Relaxed structures: C2/c Bi2Se3O10(100) on F-43m BeS(100)

2 cells of Bi2Se3O10(100) on 10 of BeS(100), with [01-1] along [02-1]; the film is strained by +3.7% and −4.2% in the plane and +1.0% along its normal. The learned potential PET-MAD placed the film on the substrate, for up to three pairs of terminations. DFT then relaxed up to 6 Å on each side of the interface, with the rest of the substrate held and the rest of the film rigid, and the same atoms of each slab alone.

The interface (80 Be, 24 Bi, 120 O, 80 S and 36 Se atoms), relaxed in r2SCAN+rVV10:
340
Lattice="-3.4399 10.3196 0 -10.3196 -3.4399 0 0 0 56" pbc="T T F"
Be -6.879 0.002 6.754
Be 0 0.002 6.754
Be -10.319 3.442 6.754
Be -3.439 3.442 6.754
Be -6.879 6.881 6.754
S -6.879 -1.857 6.92
S -10.322 -1.58 6.919
S -10.319 1.583 6.92
S -3.44 1.583 6.92
S -6.882 1.859 6.919
S -6.879 5.022 6.92
S -10.322 5.299 6.919
S -3.443 5.299 6.919
S -3.439 8.462 6.92
S -6.882 8.739 6.919
Be -8.601 -1.721 8.171
Be -8.599 1.717 8.172
Be -5.161 1.719 8.171
Be -1.719 1.717 8.172
Be -12.039 5.157 8.172
Be -8.601 5.159 8.171
Be -5.159 5.157 8.172
Be -1.721 5.159 8.171
Be -8.599 8.596 8.172
Be -5.161 8.598 8.171
S -8.594 -0.001 9.396
S -5.166 -0.002 9.396
S -1.714 -0.001 9.396
S -12.034 3.439 9.396
S -8.605 3.438 9.396
S -5.154 3.439 9.396
S -1.726 3.438 9.396
S -12.045 6.878 9.396
S -8.594 6.879 9.396
S -5.166 6.878 9.396
Be -10.319 0 10.605
Be -6.88 0 10.614
Be -3.439 0 10.605
Be 0 0 10.614
Be -10.32 3.44 10.614
Be -6.879 3.44 10.605
Be -3.44 3.44 10.614
Be -10.319 6.88 10.605
Be -6.88 6.88 10.614
Be -3.439 6.88 10.605
S -10.32 -1.72 11.809
S -6.88 -1.72 11.809
S -10.32 1.72 11.809
S -6.88 1.72 11.809
S -3.44 1.72 11.809
S -10.32 5.16 11.809
S -6.88 5.16 11.809
S -3.44 5.16 11.809
S -6.88 8.6 11.809
S -3.44 8.6 11.809
Be -8.6 -1.72 13.025
Be -5.16 -1.72 13.025
Be -8.6 1.72 13.025
Be -5.16 1.72 13.025
Be -1.72 1.72 13.025
Be -12.04 5.16 13.025
Be -8.6 5.16 13.025
Be -5.16 5.16 13.025
Be -1.72 5.16 13.025
Be -5.16 8.6 13.025
S -8.6 0 14.241
S -5.16 0 14.241
S -1.72 0 14.241
S -12.04 3.44 14.241
S -8.6 3.44 14.241
S -5.16 3.44 14.241
S -1.72 3.44 14.241
S -12.04 6.88 14.241
S -8.6 6.88 14.241
S -5.16 6.88 14.241
Be -10.32 0 15.457
Be -6.88 0 15.457
Be -3.44 0 15.457
Be 0 0 15.457
Be -10.32 3.44 15.457
Be -6.88 3.44 15.457
Be -3.44 3.44 15.457
Be -10.32 6.88 15.457
Be -6.88 6.88 15.457
Be -3.44 6.88 15.457
S -10.32 -1.72 16.674
S -6.88 -1.72 16.674
S -10.32 1.72 16.674
S -6.88 1.72 16.674
S -3.44 1.72 16.674
S -10.32 5.16 16.674
S -6.88 5.16 16.674
S -3.44 5.16 16.674
S -6.88 8.6 16.674
S -3.44 8.6 16.674
Be -8.6 -1.72 17.89
Be -5.16 -1.72 17.89
Be -8.6 1.72 17.89
Be -5.16 1.72 17.89
Be -1.72 1.72 17.89
Be -12.04 5.16 17.89
Be -8.6 5.16 17.89
Be -5.16 5.16 17.89
Be -1.72 5.16 17.89
Be -5.16 8.6 17.89
S -8.6 0 19.106
S -5.16 0 19.106
S -1.72 0 19.106
S -12.04 3.44 19.106
S -8.6 3.44 19.106
S -5.16 3.44 19.106
S -1.72 3.44 19.106
S -12.04 6.88 19.106
S -8.6 6.88 19.106
S -5.16 6.88 19.106
Be -10.32 -0.006 20.315
Be -6.873 0.007 20.338
Be -3.449 0.024 20.313
Be -10.324 3.427 20.317
Be -6.877 3.417 20.32
Be -3.44 3.435 20.324
Be -13.753 6.871 20.313
Be -10.31 6.885 20.324
Be -6.888 6.882 20.313
Be -3.444 6.892 20.318
S -10.281 -1.73 21.508
S -3.48 1.733 21.539
S -6.888 5.147 21.497
S -10.349 5.151 21.522
S -3.458 5.175 21.541
S -6.873 8.619 21.508
S -3.441 8.597 21.536
S -6.836 -1.728 21.568
S -10.316 1.702 21.556
S -6.89 1.716 21.551
Be -1.709 1.574 22.645
Be -12.047 1.855 22.71
Be -8.617 4.995 22.676
Be -5.188 8.632 22.746
Be -8.555 -1.73 22.795
Be -5.079 -1.523 22.76
Be -8.581 1.696 22.824
Be -12.05 5.186 22.788
Be -5.207 5.157 22.769
Be -5.231 1.775 22.856
S -1.668 3.391 23.799
S -8.611 6.817 23.814
S -8.453 -0.035 24.032
S -1.618 -0.019 23.952
S -8.694 3.419 24.005
S -12.162 6.881 24.019
S -5.352 6.912 23.991
S -5.173 0.055 24.073
S -11.947 3.444 24.059
S -5.171 3.532 24.06
Be -3.5 6.779 24.225
Be -3.354 0.56 24.65
Be -10.215 -0.462 24.682
Be -6.978 4.055 24.752
Be -10.384 6.857 24.773
O -3.28 1.647 25.797
O -7.156 5.053 26
O -10.723 -0.991 26.059
Se -2.106 2.838 26.084
Se -8.141 6.511 26.186
O -9.916 6.705 26.233
O -2.621 4.407 26.371
O -7.339 7.901 26.41
O -7.13 -0.748 27.656
O -9.412 3.215 27.68
Se -11.095 3.474 27.685
O -3.438 6.547 27.671
Se -4.285 -0.087 27.804
Se -8.264 0.486 27.806
O -2.09 2.512 27.827
Se -4.665 7.702 27.81
O -8.34 6.069 27.916
O -2.615 -0.349 28.054
Bi -7.579 4.115 28.472
Bi -0.801 0.847 28.565
O -4.58 1.347 28.662
Bi -3.082 4.515 28.671
O -11.262 4.837 28.674
O -9.484 -0.237 28.799
O -5.745 6.873 28.842
Bi -9.963 7.699 28.825
O -11.5 2.202 28.866
O -4.796 -1.248 29.043
O -7.623 1.538 29.041
O -3.936 8.779 28.988
O -5.671 3.762 30.267
O -12.602 7.167 30.301
O -1.548 3.477 30.382
O -8.664 4.248 30.36
O -1.774 0.852 30.477
O -8.426 6.901 30.463
O -7.221 -1.378 30.598
Bi -9.889 1.07 30.611
Bi -12.465 4.897 30.628
Bi -6.483 7.993 30.646
Bi -5.557 1.477 30.668
O -3.754 5.627 30.655
O -10.534 5.897 31.246
O -3.662 2.481 31.338
Se -8.427 -2.11 31.542
Se -2.01 2.218 31.496
Se -4.964 4.835 31.521
Se -8.892 5.546 31.456
O -9.616 -0.902 31.608
O -6.216 5.985 31.564
O -7.916 1.47 31.937
O -4.476 8.35 31.937
O -4.329 -0.178 31.971
O -11.209 3.262 31.971
O -10.944 0.932 33.056
O -5.749 2.272 33.088
O -12.629 5.712 33.088
O -7.504 7.811 33.056
Se -4.755 -1.036 33.327
Se -7.38 2.193 33.33
Se -11.635 2.404 33.327
Se -3.94 9.073 33.33
O -6.386 -1.123 33.57
O -1.187 0.229 33.599
O -8.067 3.669 33.599
O -2.946 5.757 33.57
O -4.222 -0.312 34.722
O -7.81 1.337 34.687
O -11.102 3.128 34.722
O -4.37 8.217 34.687
O -2.531 1.971 35.133
Se -3.756 3.135 35.122
O -9.411 5.411 35.133
Se -10.635 6.575 35.122
O -8.512 -1.429 35.154
Se -10.165 -1.052 35.154
O -5.072 5.451 35.154
Se -6.725 5.828 35.154
Bi -6.684 -0.419 35.983
Bi -2.176 -0.069 36.001
Bi -9.056 3.371 36.001
Bi -3.244 6.46 35.983
O -10.219 0.356 36.114
O -4.959 2.387 36.079
O -11.839 5.827 36.079
O -6.779 7.236 36.114
O -3.045 4.219 36.337
O -9.924 7.659 36.337
O -10.64 -2.244 36.389
O -7.201 4.636 36.389
O -7.494 2.098 37.604
O -4.054 8.978 37.604
O -4.77 -0.926 37.658
O -11.65 2.514 37.658
O -7.914 -0.502 37.882
O -2.854 0.903 37.914
O -9.734 4.343 37.914
O -4.475 6.377 37.882
Bi -11.449 0.272 38.012
Bi -5.635 3.361 37.993
Bi -12.515 6.801 37.993
Bi -8.009 7.152 38.012
Se -7.967 0.907 38.841
O -9.621 1.28 38.842
Se -4.527 7.787 38.841
O -6.181 8.16 38.842
Se -4.058 0.157 38.873
O -5.28 1.324 38.865
Se -10.937 3.597 38.873
O -12.16 4.764 38.865
O -10.325 -1.48 39.31
O -3.591 3.608 39.276
O -6.885 5.4 39.31
O -10.471 7.048 39.276
O -11.744 0.97 40.427
O -6.62 3.07 40.395
O -13.499 6.509 40.395
O -8.304 7.85 40.427
Se -0.431 1.102 40.666
Se -3.056 4.331 40.669
Se -7.311 4.542 40.666
Se -9.936 7.771 40.669
O -7.182 -1.074 40.938
O -2.062 1.015 40.909
O -8.942 4.455 40.909
O -3.742 5.806 40.938
O -3.486 3.475 42.026
O -10.365 6.914 42.026
O -10.218 -1.614 42.061
O -6.778 5.266 42.061
O -8.537 0.73 42.46
Se -9.753 1.918 42.534
O -5.097 7.61 42.46
Se -6.313 8.798 42.534
O -4.194 0.817 42.604
Se -5.848 1.091 42.553
O -11.074 4.257 42.604
Se -12.728 4.53 42.553
Bi -8.221 -1.282 43.336
Bi -2.298 1.836 43.346
Bi -9.178 5.276 43.346
Bi -4.781 5.598 43.336
O -10.934 1.185 43.486
O -7.494 8.065 43.486
O -6.016 2.479 43.559
O -12.896 5.919 43.559
O -2.099 -0.436 43.708
O -6.303 -0.148 43.713
O -8.979 3.003 43.708
O -2.863 6.731 43.713
O -2.946 4.191 44.854
O -9.826 7.631 44.854
O -10.762 -1.877 45.097
O -7.322 5.003 45.097
O -8.776 -0.126 45.158
O -5.336 6.754 45.158
O -3.505 1.712 45.253
O -10.384 5.152 45.253
Bi -4.846 -1.207 45.419
Bi -11.726 2.233 45.419
Bi -7.114 2.628 45.404
Bi -3.674 9.508 45.404
O -5.224 3.689 45.899
O -12.104 7.129 45.899
Se -3.62 3.163 46.128
Se -10.5 6.603 46.128
Se -9.892 -0.826 46.251
Se -6.452 6.053 46.251
O -11.012 0.406 46.484
O -5.856 1.085 46.512
O -12.736 4.525 46.512
O -7.572 7.286 46.484
O -6.343 -1.314 47.228
O -2.903 5.566 47.228
Se -6.596 0.248 47.822
O -8.171 0.665 47.817
Se -3.156 7.128 47.822
O -4.732 7.544 47.817
O -5.773 0.532 49.166
O -12.653 3.971 49.166

The strained slab of C2/c Bi2Se3O10(100) alone (24 Bi, 120 O and 36 Se atoms), relaxed in r2SCAN+rVV10:
180
Lattice="-3.4399 10.3196 0 -10.3196 -3.4399 0 0 0 38.4" pbc="T T F"
O -1.793 2.993 6.999
O -8.671 6.432 6.997
Se -1.15 2.985 8.455
Se -8.029 6.424 8.454
O -9.946 -1.02 8.628
O -6.505 5.859 8.628
O -11.636 1.045 9.236
O -8.196 7.924 9.236
O -2.079 2.045 9.547
O -8.957 5.483 9.545
O -7.054 -0.575 9.734
O -3.615 6.305 9.735
Se -8.179 0.659 9.975
Se -4.739 7.539 9.976
Se -4.174 0.082 10.149
Se -11.053 3.522 10.149
O -2.583 -0.488 10.422
O -9.463 2.95 10.423
Bi -0.737 0.658 10.826
Bi -7.617 4.097 10.826
Bi -2.975 4.479 10.845
Bi -9.855 7.919 10.845
O -4.245 1.533 11.026
O -7.251 1.756 11.025
O -11.125 4.972 11.026
O -3.811 8.637 11.025
O -9.203 -0.03 11.156
O -5.763 6.85 11.157
O -4.89 -0.902 11.424
O -11.77 2.538 11.425
O -1.489 3.355 12.462
O -5.673 3.727 12.516
O -8.368 6.794 12.462
O -12.554 7.166 12.517
O -1.785 0.756 12.73
O -8.664 4.195 12.73
O -7.151 -1.376 12.795
O -3.71 5.504 12.795
Bi -9.917 1.104 12.917
Bi -5.497 1.453 12.888
Bi -12.377 4.892 12.888
Bi -6.478 7.984 12.917
Se -8.368 -2.09 13.726
Se -1.951 2.166 13.692
O -3.606 2.446 13.667
Se -4.928 4.79 13.726
Se -8.831 5.605 13.691
O -10.485 5.885 13.666
O -9.58 -0.893 13.808
O -6.139 5.987 13.808
O -4.34 -0.201 14.212
O -7.927 1.448 14.178
O -11.22 3.239 14.212
O -4.487 8.328 14.178
O -10.955 0.909 15.297
O -5.76 2.25 15.329
O -12.639 5.69 15.329
O -7.515 7.789 15.297
Se -4.766 -1.058 15.568
Se -7.391 2.171 15.571
Se -11.646 2.382 15.568
Se -3.951 9.051 15.571
O -6.397 -1.146 15.811
O -1.198 0.206 15.839
O -8.078 3.646 15.839
O -2.957 5.734 15.811
O -7.821 1.314 16.927
O -4.381 8.194 16.927
O -4.233 -0.335 16.963
O -11.113 3.105 16.963
O -8.523 -1.451 17.395
Se -10.176 -1.075 17.395
O -2.542 1.949 17.374
Se -3.767 3.113 17.363
O -9.422 5.389 17.374
O -5.083 5.429 17.395
Se -6.736 5.805 17.395
Se -10.646 6.553 17.363
Bi -6.695 -0.442 18.224
Bi -2.187 -0.091 18.242
Bi -9.067 3.349 18.242
Bi -3.255 6.438 18.224
O -4.97 2.364 18.32
O -11.85 5.804 18.32
O -10.23 0.334 18.355
O -6.79 7.214 18.355
O -10.651 -2.267 18.63
O -3.056 4.197 18.578
O -7.212 4.613 18.63
O -9.935 7.637 18.578
O -7.505 2.076 19.845
O -4.065 8.956 19.845
O -4.781 -0.948 19.898
O -11.661 2.492 19.898
O -7.925 -0.525 20.123
O -4.486 6.355 20.123
O -2.865 0.88 20.155
Bi -5.646 3.338 20.234
O -9.745 4.32 20.155
Bi -12.526 6.778 20.234
Bi -11.46 0.25 20.253
Bi -8.02 7.129 20.253
Se -4.069 0.134 21.114
Se -7.978 0.885 21.081
O -9.632 1.258 21.082
O -5.291 1.302 21.106
Se -10.948 3.574 21.114
O -12.171 4.742 21.106
Se -4.538 7.765 21.081
O -6.192 8.137 21.082
O -3.603 3.586 21.517
O -10.482 7.025 21.517
O -10.336 -1.503 21.551
O -6.896 5.377 21.551
O -6.63 3.047 22.636
O -13.51 6.487 22.636
O -11.755 0.948 22.668
O -8.315 7.828 22.668
Se -0.442 1.08 22.907
Se -3.067 4.309 22.91
Se -7.322 4.52 22.907
Se -9.947 7.749 22.91
O -2.073 0.992 23.15
O -8.953 4.432 23.15
O -7.193 -1.096 23.178
O -3.753 5.784 23.178
O -10.229 -1.637 24.302
O -3.497 3.452 24.267
O -6.789 5.243 24.302
O -10.376 6.892 24.267
O -8.547 0.708 24.701
O -5.108 7.588 24.701
O -4.205 0.794 24.845
Se -5.859 1.068 24.794
Se -9.764 1.896 24.775
O -11.085 4.234 24.845
Se -12.739 4.508 24.794
Se -6.324 8.775 24.775
Bi -8.232 -1.304 25.576
Bi -2.309 1.814 25.587
Bi -9.189 5.254 25.587
Bi -4.792 5.575 25.576
O -10.945 1.163 25.727
O -7.505 8.043 25.727
O -6.027 2.457 25.8
O -12.907 5.897 25.8
O -2.11 -0.459 25.949
O -8.99 2.981 25.949
O -6.314 -0.171 25.954
O -2.874 6.709 25.954
O -2.957 4.169 27.095
O -9.837 7.608 27.095
O -10.773 -1.899 27.338
O -7.333 4.98 27.338
O -8.787 -0.148 27.399
O -5.347 6.731 27.399
O -3.516 1.689 27.494
O -10.395 5.129 27.494
Bi -7.125 2.606 27.645
Bi -3.685 9.485 27.645
Bi -4.857 -1.229 27.66
Bi -11.737 2.211 27.66
O -5.235 3.667 28.14
O -12.115 7.106 28.14
Se -3.631 3.14 28.369
Se -10.511 6.58 28.369
Se -9.903 -0.849 28.492
Se -6.463 6.031 28.492
O -11.023 0.383 28.725
O -7.583 7.263 28.725
O -5.867 1.063 28.753
O -12.747 4.503 28.753
O -6.354 -1.336 29.469
O -2.914 5.543 29.469
Se -6.607 0.225 30.063
O -8.183 0.642 30.058
Se -3.167 7.105 30.063
O -4.743 7.522 30.058
O -5.784 0.509 31.407
O -12.664 3.949 31.407

The interface (80 Be, 24 Bi, 120 O, 80 S and 36 Se atoms), relaxed in r2SCAN+rVV10:
340
Lattice="-3.4399 10.3196 0 -10.3196 -3.4399 0 0 0 57.6" pbc="T T F"
S -6.883 -1.716 6.878
S -10.322 1.724 6.878
S -3.443 1.724 6.878
S -6.883 5.164 6.878
S -3.443 8.604 6.878
Be -8.174 -1.722 8.302
Be -5.594 -1.722 8.303
Be -11.614 1.718 8.302
Be -9.034 1.718 8.303
Be -4.734 1.718 8.302
Be -2.154 1.718 8.303
Be -12.473 5.158 8.303
Be -8.174 5.158 8.302
Be -5.594 5.158 8.303
Be -4.734 8.598 8.302
S -8.6 -0.002 9.394
S -5.164 -0.002 9.396
S -1.72 -0.002 9.394
S -12.04 3.438 9.394
S -8.604 3.438 9.396
S -5.16 3.438 9.394
S -1.725 3.438 9.396
S -12.044 6.878 9.396
S -8.6 6.878 9.394
S -5.164 6.878 9.396
Be -10.322 -3.418 10.621
Be -10.322 -0.024 10.617
Be -6.882 0.022 10.621
Be -3.442 -0.024 10.617
Be -6.882 3.416 10.617
Be -10.322 3.462 10.621
Be -3.442 3.462 10.621
Be -10.322 6.855 10.617
Be -6.882 6.901 10.621
Be -3.442 6.855 10.617
S -10.319 -1.719 11.837
S -6.879 -1.723 11.814
S -10.319 1.717 11.814
S -6.88 1.721 11.837
S -3.44 1.717 11.814
S -10.319 5.161 11.837
S -6.879 5.157 11.814
S -3.44 5.16 11.837
S -6.88 8.6 11.837
S -3.44 8.597 11.814
Be -8.6 -1.72 13.034
Be -5.16 -1.72 13.034
Be -8.6 1.72 13.034
Be -5.16 1.72 13.034
Be -1.72 1.72 13.034
Be -12.04 5.16 13.034
Be -8.6 5.16 13.034
Be -5.16 5.16 13.034
Be -1.72 5.16 13.034
Be -5.16 8.6 13.034
S -8.6 0 14.25
S -5.16 0 14.25
S -1.72 0 14.25
S -12.04 3.44 14.25
S -8.6 3.44 14.25
S -5.16 3.44 14.25
S -1.72 3.44 14.25
S -12.04 6.88 14.25
S -8.6 6.88 14.25
S -5.16 6.88 14.25
Be -10.32 0 15.467
Be -6.88 0 15.467
Be -3.44 0 15.467
Be 0 0 15.467
Be -10.32 3.44 15.467
Be -6.88 3.44 15.467
Be -3.44 3.44 15.467
Be -10.32 6.88 15.467
Be -6.88 6.88 15.467
Be -3.44 6.88 15.467
S -10.32 -1.72 16.683
S -6.88 -1.72 16.683
S -10.32 1.72 16.683
S -6.88 1.72 16.683
S -3.44 1.72 16.683
S -10.32 5.16 16.683
S -6.88 5.16 16.683
S -3.44 5.16 16.683
S -6.88 8.6 16.683
S -3.44 8.6 16.683
Be -8.6 -1.72 17.899
Be -5.16 -1.72 17.899
Be -8.6 1.72 17.899
Be -5.16 1.72 17.899
Be -1.72 1.72 17.899
Be -12.04 5.16 17.899
Be -8.6 5.16 17.899
Be -5.16 5.16 17.899
Be -1.72 5.16 17.899
Be -5.16 8.6 17.899
S -8.6 0 19.115
S -5.16 0 19.115
S -1.72 0 19.115
S -12.04 3.44 19.115
S -8.6 3.44 19.115
S -5.16 3.44 19.115
S -1.72 3.44 19.115
S -12.04 6.88 19.115
S -8.6 6.88 19.115
S -5.16 6.88 19.115
Be -10.32 0 20.331
Be -6.88 0 20.331
Be -3.44 0 20.331
Be 0 0 20.331
Be -10.32 3.44 20.331
Be -6.88 3.44 20.331
Be -3.44 3.44 20.331
Be -10.32 6.88 20.331
Be -6.88 6.88 20.331
Be -3.44 6.88 20.331
S -10.306 1.725 21.533
S -3.453 1.711 21.521
S -6.875 5.161 21.532
S -3.426 5.17 21.541
S -3.434 8.587 21.547
S -10.299 -1.724 21.554
S -6.898 -1.711 21.553
S -6.889 1.725 21.557
S -10.322 5.158 21.553
S -6.893 8.588 21.557
Be -12.001 1.729 22.74
Be -1.739 1.681 22.697
Be -8.578 5.17 22.738
Be -5.164 5.181 22.737
Be -8.578 -1.673 22.82
Be -5.204 -1.683 22.769
Be -8.625 1.707 22.782
Be -5.15 1.718 22.751
Be -12.051 5.147 22.777
Be -5.144 8.518 22.755
S -1.748 -0.061 23.911
S -1.709 3.401 23.89
S -5.103 3.473 23.949
S -5.221 0.052 24.004
S -11.991 3.422 24.009
S -8.563 3.458 23.994
S -5.13 6.806 24.031
S -12.045 6.875 24.018
S -8.627 6.885 23.966
S -8.602 0.06 24.071
Be -3.486 -0.38 24.984
Be -6.883 7.283 25.019
Be -10.386 -3.224 25.076
Be -10.357 -0.449 25.051
Be -6.804 3.155 25.061
Be -3.361 3.756 25.061
Be -10.276 3.883 25.092
Be -10.321 6.554 25.152
Be -3.291 6.629 25.396
Be -6.827 0.309 25.508
O -3.482 7.952 26.259
S -10.6 -1.841 26.398
S -7.062 8.635 26.399
O -7.08 -0.93 26.467
S -10.235 5.19 26.544
S -6.565 2.046 26.598
S -2.959 4.922 26.553
O -9.14 0.436 27.748
Se -4.205 7.695 27.744
O -5.303 6.52 27.788
Se -7.912 -0.598 27.883
O -4.646 9.2 28.247
O -8.169 -2.092 28.555
O -2.997 7.356 28.872
O -6.818 0.062 29.003
O -7.687 4.389 29.191
Se -10.209 3.131 29.261
Se -7.59 6.077 29.313
Se -11.179 -0.659 29.352
O -11.382 1.903 29.387
Se -3.466 -0.25 29.456
O -1.21 1.132 29.477
O -7.896 8.705 29.68
Bi -3.196 5.236 29.873
Bi -6.918 2.517 30.153
Bi -3.566 9.721 30.235
O -10.867 4.31 30.265
Bi -6.553 -1.829 30.406
O -4.301 0.927 30.378
O -9.074 2.364 30.407
O -2.196 3.256 30.393
O -6.262 6.241 30.375
O -9.871 -0.626 30.46
O -8.881 6.426 30.477
O -2.311 -0.768 30.713
O -4.516 3.59 31.735
O -4.122 7.744 31.737
O -7.439 0.729 31.812
O -2.353 5.808 31.838
O -11.355 7.005 31.899
O -7.112 3.772 32.01
Bi -9.695 0.639 32.24
Bi -3.235 1.75 32.185
Bi -10.083 5.12 32.219
Bi -6.34 7.578 32.167
O -5.596 -1.089 32.316
O -0.218 0.464 32.251
O -12.191 4.748 32.918
Se -3.036 6.969 32.887
Se -5.701 4.019 32.966
O -5.456 5.688 32.999
Se -9.11 -2.86 33.146
O -8.789 -1.192 33.141
Se -6.383 0.153 33.146
O -5.277 1.418 33.076
O -3.102 -0.318 33.52
O -9.982 3.122 33.52
O -1.222 3.153 33.486
O -8.101 6.593 33.486
O -8.796 1.099 34.606
O -3.437 2.494 34.638
O -10.316 5.934 34.638
O -5.356 7.979 34.606
Se -2.247 -0.748 34.876
Se -9.127 2.692 34.876
Se -2.084 3.41 34.88
Se -8.964 6.85 34.88
O -5.86 -1.878 35.148
O -0.889 0.16 35.119
O -7.769 3.6 35.119
O -2.42 5.002 35.148
O -1.226 2.982 36.236
O -8.106 6.422 36.236
O -3.107 -0.489 36.271
O -9.987 2.951 36.271
O -9.325 -2.249 36.704
Se -8.228 -0.955 36.703
O -5.83 0.323 36.682
Se -5.549 1.989 36.671
O -12.71 3.763 36.682
O -5.886 4.631 36.704
Se -12.429 5.429 36.671
Se -4.788 5.924 36.703
Bi -1.073 0.902 37.532
Bi -7.953 4.342 37.532
Bi -4.89 -1.522 37.551
Bi -11.77 1.918 37.551
O -4.137 2.112 37.628
O -11.017 5.552 37.628
O -9.031 0.203 37.663
O -5.591 7.083 37.663
O -7.133 -1.624 37.938
O -6.768 2.429 37.887
O -3.693 5.256 37.938
O -3.328 9.309 37.887
O -2.3 -0.651 39.207
O -9.18 2.789 39.207
O -1.936 3.402 39.154
O -8.816 6.842 39.154
O -10.359 -1.866 39.432
O -6.919 5.014 39.432
O -4.931 -0.338 39.463
O -11.81 3.102 39.463
Bi -4.181 3.297 39.542
Bi -11.06 6.736 39.542
Bi -7.996 0.874 39.561
Bi -4.556 7.754 39.561
Se -11.163 -0.707 40.39
Se -3.52 -0.213 40.423
O -10.063 0.584 40.391
O -3.242 1.455 40.414
Se -10.4 3.227 40.423
O -10.122 4.894 40.414
Se -7.723 6.173 40.39
O -6.623 7.464 40.391
O -5.964 2.268 40.825
O -12.844 5.708 40.825
O -7.844 -1.202 40.859
O -4.404 5.678 40.859
O -3.218 3.654 41.945
O -10.098 7.094 41.945
O -8.179 1.61 41.976
O -4.739 8.49 41.976
Se -6.989 -1.633 42.215
Se -6.826 2.526 42.219
Se -3.549 5.247 42.215
Se -3.386 9.405 42.219
O -5.631 -0.724 42.458
O -0.282 0.678 42.487
O -7.162 4.117 42.487
O -2.192 6.156 42.458
O -7.849 -1.373 43.61
O -5.968 2.098 43.575
O -12.848 5.538 43.575
O -4.409 5.506 43.61
O -10.601 -0.507 44.009
O -7.161 6.373 44.009
Se -10.341 1.173 44.083
Se -2.648 1.609 44.102
Se -9.528 5.048 44.102
Se -6.901 8.053 44.083
O -3.807 0.397 44.153
O -10.687 3.837 44.153
Bi -9.646 -2.306 44.885
Bi -5.936 0.075 44.896
Bi -6.206 4.574 44.885
Bi -2.496 6.955 44.896
O -8.956 1.296 45.036
O -5.516 8.175 45.036
O -3.347 2.82 45.108
O -10.227 6.26 45.108
O -1.541 0.89 45.262
O -11.611 1.577 45.257
O -8.42 4.33 45.262
O -8.171 8.457 45.257
O -6.83 2.348 46.404
O -3.39 9.227 46.404
O -7.256 -1.257 46.647
O -3.816 5.623 46.647
O -9.895 -1.048 46.708
O -6.455 5.832 46.708
O -4.896 0.699 46.802
O -11.775 4.139 46.802
Bi -8.951 2.609 46.968
Bi -2.558 3.598 46.953
Bi -9.438 7.038 46.953
Bi -5.511 9.489 46.968
O -4.707 3.313 47.449
O -11.586 6.753 47.449
Se -5.674 1.929 47.677
Se -12.553 5.369 47.677
Se -8.583 -0.939 47.8
Se -5.143 5.941 47.8
O -8.426 0.719 48.034
O -4.986 7.599 48.034
O -2.639 1.609 48.061
O -9.518 5.049 48.061
O -0.81 -0.018 48.777
O -7.689 3.421 48.777
O -10.854 -0.778 49.367
Se -1.544 1.383 49.371
Se -8.424 4.823 49.371
O -7.414 6.102 49.367
O -2.373 1.116 50.716
O -9.252 4.556 50.716
